Relaxed structures from a DFT study of gaseous Zn(SiMe3)2; name: bis(trimethylsilyl)zinc

They can include metastable forms and fragments. An ion may have rearranged or come apart. Learned potentials proposed many of the starting structures.

The neutral form of Zn(SiMe3)2 (6 C, 18 H, 2 Si and 1 Zn atoms, singlet), relaxed in ωB97X-D3(BJ):
27
pbc="F F F"
Zn -0.001 0.001 -0.001
C -0.875 -1.712 2.989
Si -1.369 -1.581 1.171
C -3.192 -1.094 1.117
C -1.226 -3.309 0.423
H -1.514 -2.444 3.511
H 0.171 -2.04 3.101
H -0.979 -0.745 3.507
H -3.362 -0.109 1.583
H -3.805 -1.832 1.662
H -3.568 -1.043 0.083
H -1.862 -4.022 0.975
H -1.545 -3.321 -0.632
H -0.19 -3.683 0.463
C 0.784 3.353 -0.882
Si 1.368 1.581 -1.171
C 3.17 1.485 -0.613
C 1.34 1.277 -3.035
H 0.819 3.621 0.186
H -0.252 3.499 -1.23
H 1.425 4.065 -1.428
H 3.272 1.7 0.463
H 3.784 2.219 -1.162
H 3.597 0.486 -0.796
H 1.715 0.271 -3.287
H 0.321 1.365 -3.444
H 1.976 2.013 -3.556

The cation of Zn(SiMe3)2 (6 C, 18 H, 2 Si and 1 Zn atoms, charge +1, doublet), relaxed in ωB97X-D3(BJ):
27
pbc="F F F"
Zn -0.014 0.017 -0.003
C -1.935 -2.863 -0.184
Si -1.455 -1.516 -1.369
C -2.871 -0.448 -1.923
C -0.341 -2.076 -2.746
H -2.514 -2.48 0.67
H -2.575 -3.583 -0.724
H -1.062 -3.414 0.196
H -3.454 -0.058 -1.075
H -3.548 -1.068 -2.536
H -2.537 0.396 -2.545
H 0.538 -2.624 -2.374
H 0.001 -1.238 -3.372
H -0.914 -2.764 -3.393
C 0.965 3.238 0.845
Si 1.448 1.523 1.368
C 3.175 1.038 0.883
C 1.008 1.11 3.125
H 1.154 3.416 -0.224
H -0.091 3.457 1.062
H 1.579 3.956 1.416
H 3.881 1.665 1.455
H 3.37 1.208 -0.186
H 3.395 -0.013 1.123
H 1.624 1.74 3.79
H 1.221 0.059 3.371
H -0.048 1.322 3.35

The anion of Zn(SiMe3)2 (6 C, 18 H, 2 Si and 1 Zn atoms, charge -1, doublet), relaxed in ωB97X-D3(BJ):
27
pbc="F F F"
Zn 0.081 0.768 1.116
C -0.143 -2.86 0.9
Si -1.136 -1.304 1.391
C -1.765 -1.707 3.143
C -2.709 -1.408 0.311
H -0.739 -3.781 1.04
H 0.168 -2.81 -0.157
H 0.773 -2.954 1.509
H -0.923 -1.769 3.853
H -2.312 -2.668 3.169
H -2.438 -0.913 3.507
H -3.238 -2.367 0.459
H -3.411 -0.592 0.554
H -2.455 -1.318 -0.759
C 0.934 3.539 -1.126
Si 1.156 1.665 -0.858
C 3.048 1.42 -0.843
C 0.621 0.913 -2.534
H 1.316 4.102 -0.258
H -0.132 3.798 -1.241
H 1.47 3.884 -2.03
H 3.498 1.906 0.039
H 3.515 1.849 -1.748
H 3.309 0.349 -0.8
H 0.81 -0.174 -2.551
H -0.46 1.059 -2.703
H 1.165 1.371 -3.381
